Relaxed structures from a DFT study of the aqueous equilibrium [Ce(C2O4)(H2O)6]⁺ ⇌ [Ce(C2O4)(OH)(H2O)4] + H2O + H⁺; ligand, in any protonation state: oxalate

They can include metastable forms and fragments. Learned potentials proposed many of the starting structures.

A dissolved species (2 C, 1 Ce, 12 H and 10 O atoms, charge +1, doublet), relaxed in B3LYP-D4 in a continuum of water:
25
pbc="F F F"
Ce -0.366 -0.869 0.234
O 0.143 5.027 0.871
C -0.198 4.008 0.314
O -0.932 4.008 -0.789
C 0.175 2.579 0.818
O -0.273 1.648 0.092
O 0.855 2.491 1.852
O 1.813 -0.833 -1.247
O 1.084 -0.171 2.248
O -1.311 -0.054 -2.06
O -1.047 -2.98 -1.155
O -2.276 -0.922 1.287
O 0.785 -2.971 1.239
H -1.102 0.875 -2.246
H 1.107 0.822 2.206
H -3.131 -0.958 1.73
H -0.426 -3.232 -1.857
H 0.873 -3.748 0.664
H 2.659 -0.975 -0.792
H -1.055 -0.543 -2.858
H 1.655 -2.855 1.653
H 1.946 -0.035 -1.782
H 2.009 -0.462 2.222
H -1.911 -2.917 -1.594
H -1.076 3.07 -1.049

A dissolved species (2 C, 1 Ce, 10 H and 9 O atoms, charge +1, doublet), relaxed in B3LYP-D4 in a continuum of water:
22
pbc="F F F"
Ce -0.704 -0.386 0.055
O 4.515 -1.373 0.213
C 3.734 -0.747 0.893
O 4.099 -0.09 1.983
C 2.218 -0.64 0.571
O 1.526 0.052 1.366
O 1.774 -1.231 -0.436
O -1.223 1.454 1.773
O -0.749 -1.411 -2.309
O -3.079 0.327 -0.665
O -1.562 -2.165 0.958
O -0.093 1.647 -1.498
H 3.305 0.34 2.368
H -0.475 1.992 2.08
H -1.942 2.082 1.596
H -1.557 -1.262 -2.825
H -0.018 -1.17 -2.901
H -3.801 0.08 -0.065
H -3.217 1.267 -0.861
H -2.034 -2.948 1.262
H -0.254 2.545 -1.166
H -0.465 1.637 -2.394

A dissolved species (2 C, 1 Ce, 8 H and 8 O atoms, charge +1, doublet), relaxed in B3LYP-D4 in a continuum of water:
19
pbc="F F F"
Ce -0.524 0.756 -0.364
O 2.632 0.812 3.87
C 2.038 -0.046 3.257
O 2.084 -1.327 3.59
C 1.158 0.251 2.013
O 0.604 -0.739 1.465
O 1.046 1.435 1.626
O -1.764 1.266 -2.56
O -1.128 -1.631 -1.022
O -2.408 1.085 0.634
O 1.324 0.37 -2.171
H 1.533 -1.836 2.958
H -1.424 0.894 -3.39
H -2.726 1.138 -2.591
H -1.367 -1.796 -1.948
H -0.488 -2.323 -0.79
H -3.323 1.193 0.918
H 1.405 1.003 -2.903
H 1.327 -0.506 -2.591

A dissolved species (2 C, 1 Ce, 10 H and 9 O atoms, charge +1, doublet), relaxed in B3LYP-D4 in a continuum of water:
22
pbc="F F F"
Ce -0.711 -0.382 -0.035
O 4.441 -1.668 0.339
C 3.708 -0.881 0.893
O 4.13 -0.05 1.834
C 2.194 -0.75 0.569
O 1.551 0.106 1.234
O 1.704 -1.481 -0.318
O -1.217 1.351 1.799
O -0.645 -1.372 -2.41
O -3.075 0.288 -0.804
O -1.602 -2.068 1.007
O -0.217 1.845 -1.33
H 3.37 0.491 2.138
H -0.478 1.92 2.067
H -1.973 1.947 1.676
H -1.251 -0.998 -3.069
H 0.226 -1.389 -2.839
H -3.82 -0.044 -0.279
H -3.255 1.231 -0.945
H -2.08 -2.772 1.457
H -0.319 2.663 -0.817
H -0.68 2.01 -2.167

A dissolved species (2 C, 1 Ce, 8 H and 8 O atoms, charge +1, doublet), relaxed in B3LYP-D4 in a continuum of water:
19
pbc="F F F"
Ce 0.251 0.128 0.257
O -0.156 -0.811 -1.901
C -1.333 -0.901 -2.398
O -1.626 -1.389 -3.493
C -2.469 -0.319 -1.48
O -2.052 0.162 -0.367
O -3.642 -0.357 -1.861
O 2.589 -0.726 -0.328
O 1.222 2.28 -0.656
O 0.172 -1.933 1.752
O -0.648 1.672 2.095
H 0.88 -2.057 2.406
H 3.251 -0.788 0.38
H 2.141 2.283 -0.972
H -0.129 1.815 2.904
H 1.116 3.098 -0.144
H -0.655 -2.118 2.226
H -1.561 1.526 2.393
H 2.649 -1.565 -0.813

A dissolved species (2 C, 1 Ce, 6 H and 7 O atoms, charge +1, doublet), relaxed in B3LYP-D4 in a continuum of water:
16
pbc="F F F"
Ce -0.17 -0.281 0.591
O 0.486 1.331 -1.006
C 1.521 1.174 -1.748
O 1.939 1.973 -2.588
C 2.282 -0.182 -1.516
O 1.766 -0.923 -0.602
O 3.279 -0.447 -2.189
O -2.197 1.253 0.565
O 0.65 0.145 2.929
O -1.561 -2.11 -0.418
H -2.367 1.771 -0.239
H 1.475 -0.281 3.218
H -2.479 -2.214 -0.117
H 0.032 0.051 3.673
H -1.597 -2.155 -1.388
H -3.059 0.894 0.834

A dissolved species (2 C, 1 Ce, 6 H and 7 O atoms, charge +1, doublet), relaxed in B3LYP-D4 in a continuum of water:
16
pbc="F F F"
Ce -0.517 -0.328 -0.284
O 2.612 -0.707 2.84
C 1.92 -0.499 1.842
O 0.685 -0.816 1.697
C 2.547 0.22 0.593
O 3.729 0.567 0.617
O 1.73 0.387 -0.383
O -1.799 1.371 1.062
O -1.035 -2.561 -1.335
O -0.695 1.415 -2.11
H -2.595 1.779 0.683
H -2.014 1.177 1.989
H -1.71 -2.629 -2.03
H -1.182 -3.323 -0.749
H -1.569 1.761 -2.354
H -0.106 2.186 -2.076

A dissolved species (2 C, 1 Ce, 14 H and 11 O atoms, charge +1, doublet), relaxed in B3LYP-D4 in a continuum of water:
28
pbc="F F F"
Ce -0.063 -0.168 -0.059
O 0.833 3.847 1.845
C 0.426 2.728 1.498
O 0.797 2.084 0.463
C -0.648 1.997 2.384
O -0.999 0.846 1.962
O -1.073 2.56 3.403
O -0.702 -0.785 -2.576
O -2.527 -1.104 -0.211
O 2.063 -0.349 1.442
O -1.635 1.664 -1.086
O -0.349 -2.085 1.733
O 1.04 -2.44 -0.84
O 1.932 0.464 -1.658
H -0.802 -0.016 -3.159
H -0.064 -1.36 -3.026
H -2.612 -1.934 -0.706
H -2.941 -1.281 0.649
H 2.698 0.368 1.29
H 2.577 -1.168 1.369
H -1.184 2.511 -1.234
H -2.135 1.49 -1.898
H -1.04 -2.718 1.481
H -0.672 -1.68 2.554
H 1.777 -2.345 -1.463
H 1.389 -2.981 -0.114
H 2.231 1.364 -1.45
H 1.681 0.491 -2.595

A dissolved species (2 C, 1 Ce, 12 H and 10 O atoms, charge +1, doublet), relaxed in B3LYP-D4 in a continuum of water:
25
pbc="F F F"
Ce -0.12 0.004 0.19
O 1.934 0.422 -1.094
C 2.633 -0.532 -1.569
O 3.672 -0.416 -2.235
C 2.085 -1.972 -1.254
O 2.706 -2.961 -1.665
O 1.003 -1.996 -0.574
O -2.116 -1.534 -0.473
O -0.699 -1.528 2.212
O 1.713 0.252 1.991
O -2.223 1.148 1.228
O 0.266 2.592 0.29
O -0.93 0.727 -2.156
H -1.824 -2.374 -0.864
H -2.729 -1.154 -1.122
H -1.639 -1.697 2.385
H -0.318 -1.286 3.071
H 1.453 0.604 2.857
H 2.47 0.791 1.71
H -2.552 1.96 0.811
H -3.002 0.578 1.329
H 1.064 2.858 -0.193
H -0.449 3.128 -0.091
H -0.514 1.527 -2.516
H -1.884 0.858 -2.27

A dissolved species (2 C, 1 Ce, 16 H and 12 O atoms, charge +1, doublet), relaxed in B3LYP-D4 in a continuum of water:
31
pbc="F F F"
Ce 0.175 0.378 0.204
O -0.563 -3.775 -0.74
C -0.194 -2.879 -1.536
O -0.945 -2.219 -2.315
C 1.291 -2.467 -1.49
O 1.536 -1.411 -0.815
O 2.138 -3.164 -2.077
O -0.118 0.392 -2.403
O 0.802 2.568 1.553
O -1.314 2.433 -0.448
O -1.405 0.701 2.258
O -0.247 -1.91 1.483
O -2.212 -0.566 -0.408
O 2.035 -0.081 1.977
O 2.211 1.582 -0.892
H -0.818 0.963 -2.754
H -0.423 -0.535 -2.569
H 0.575 3.376 1.066
H 1.745 2.66 1.76
H -1.942 2.295 -1.174
H -1.849 2.778 0.285
H -1.395 1.606 2.607
H -2.34 0.49 2.105
H -0.405 -2.672 0.889
H -1.019 -1.874 2.067
H -2.032 -1.214 -1.124
H -2.773 0.111 -0.816
H 1.863 -0.97 2.33
H 2.052 0.5 2.754
H 2.688 1.01 -1.514
H 2.883 1.894 -0.265

A dissolved species (2 C, 1 Ce, 10 H and 9 O atoms, charge +1, doublet), relaxed in B3LYP-D4 in a continuum of water:
22
pbc="F F F"
Ce 0.131 0.05 -0.125
O -0.046 1.228 1.961
C -1.05 1.968 2.249
O -1.224 2.578 3.309
C -2.133 2.074 1.112
O -1.865 1.401 0.058
O -3.137 2.77 1.295
O -1.242 -1.284 -1.85
O -1.153 -1.662 1.277
O 0.703 1.271 -2.313
O 1.583 -2.036 -0.649
O 2.565 0.855 0.13
H -1.101 -2.601 1.036
H -2.042 -1.725 -1.521
H 1.635 1.397 -2.552
H 2.471 -2.06 -0.259
H 3.253 0.488 -0.447
H 2.941 0.841 1.025
H 1.213 -2.921 -0.504
H -0.758 -1.965 -2.345
H -1.009 -1.629 2.236
H 0.266 0.962 -3.123

A dissolved species (2 C, 1 Ce, 12 H and 10 O atoms, charge +1, doublet), relaxed in B3LYP-D4 in a continuum of water:
25
pbc="F F F"
Ce -0.023 -0.036 -0.13
O -1.571 -0.096 1.741
C -1.925 0.953 2.378
O -2.684 0.989 3.355
C -1.313 2.294 1.829
O -0.532 2.155 0.829
O -1.612 3.363 2.378
O 1.989 0.106 1.475
O 0.393 -2.357 0.998
O 1.655 1.682 -1.186
O 1.39 -1.385 -1.842
O -1.899 -1.602 -1.028
O -1.139 1.024 -2.203
H -0.265 -2.571 1.678
H 1.843 -2.179 -1.518
H 2.462 -0.721 1.66
H -0.547 1.526 -2.785
H 2.593 1.456 -1.084
H -2.128 -2.321 -0.418
H -1.657 0.449 -2.789
H 0.389 -3.117 0.395
H 1.561 2.558 -0.778
H 2.061 -0.893 -2.341
H 2.675 0.76 1.264
H -1.714 -2.038 -1.875

A dissolved species (2 C, 1 Ce, 16 H and 12 O atoms, charge +1, doublet), relaxed in B3LYP-D4 in a continuum of water:
31
pbc="F F F"
Ce -0.168 0.365 0.306
O 0.23 -2.631 -2.697
C 1.168 -1.898 -2.302
O 2.045 -2.209 -1.441
C 1.193 -0.45 -2.825
O 1.695 -0.207 -3.937
O 0.663 0.411 -2.044
O -0.56 2.313 2.001
O 0.581 -0.173 2.757
O 2.426 -0.081 0.278
O -1.752 -1.114 -1.185
O -2.073 1.844 -0.647
O -2.261 -0.393 1.679
O 0.331 -2.207 0.802
O 0.877 2.649 -0.472
H -1.048 2.04 2.794
H -1.059 3.064 1.643
H 0.928 -1.079 2.724
H 1.297 0.369 3.123
H 2.746 -0.414 1.13
H 2.493 -0.847 -0.344
H -2.334 -1.691 -0.666
H -1.239 -1.716 -1.763
H -1.761 2.72 -0.923
H -2.469 1.452 -1.442
H -3.105 -0.041 1.353
H -2.237 -0.163 2.621
H -0.445 -2.775 0.677
H 0.962 -2.473 0.098
H 1.641 2.955 0.041
H 1.234 2.38 -1.337

A dissolved species (2 C, 1 Ce, 10 H and 9 O atoms, charge +1, doublet), relaxed in B3LYP-D4 in a continuum of water:
22
pbc="F F F"
Ce 0.003 0.116 0.095
O -1.676 -1.267 -0.958
C -1.459 -2.489 -1.266
O -2.269 -3.262 -1.791
C -0.014 -3.005 -0.922
O 0.748 -2.134 -0.378
O 0.291 -4.173 -1.187
O -1.877 1.735 -0.605
O -0.792 -0.52 2.426
O 1.05 1.188 -1.976
O 2.48 -0.016 0.763
O 0.442 2.318 1.417
H -2.712 1.317 -0.872
H -2.127 2.451 0.001
H -1.399 -1.274 2.507
H -1.158 0.173 3
H 2.01 1.339 -1.973
H 0.658 2.005 -2.324
H 3.024 0.788 0.741
H 3.016 -0.707 0.342
H 0.604 3.115 0.887
H 1.156 2.3 2.075

A dissolved species (2 C, 1 Ce, 14 H and 11 O atoms, charge +1, doublet), relaxed in B3LYP-D4 in a continuum of water:
28
pbc="F F F"
Ce 0.109 0.298 -0.206
O -2.881 -3.283 2.257
C -1.837 -2.971 1.648
O -0.814 -3.691 1.45
C -1.705 -1.563 1.048
O -1.891 -1.409 -0.193
O -1.25 -0.629 1.774
O -0.604 2.392 1.188
O 1.007 -2.148 0.123
O 0.83 2.484 -1.403
O -0.078 -0.677 -2.591
O -2.032 1.348 -1.252
O 1.685 0.375 1.844
O 2.527 0.124 -1.165
H 0.134 2.927 1.522
H -1.109 2.14 1.977
H 0.421 -2.799 0.599
H 1.831 -2.127 0.634
H 0.116 3.132 -1.51
H 1.204 2.367 -2.291
H -0.913 -0.494 -3.051
H 0.62 -0.405 -3.208
H -2.745 0.71 -1.082
H -2.305 2.162 -0.799
H 2.333 1.097 1.848
H 1.218 0.448 2.692
H 3.115 0.864 -0.942
H 3.014 -0.675 -0.91
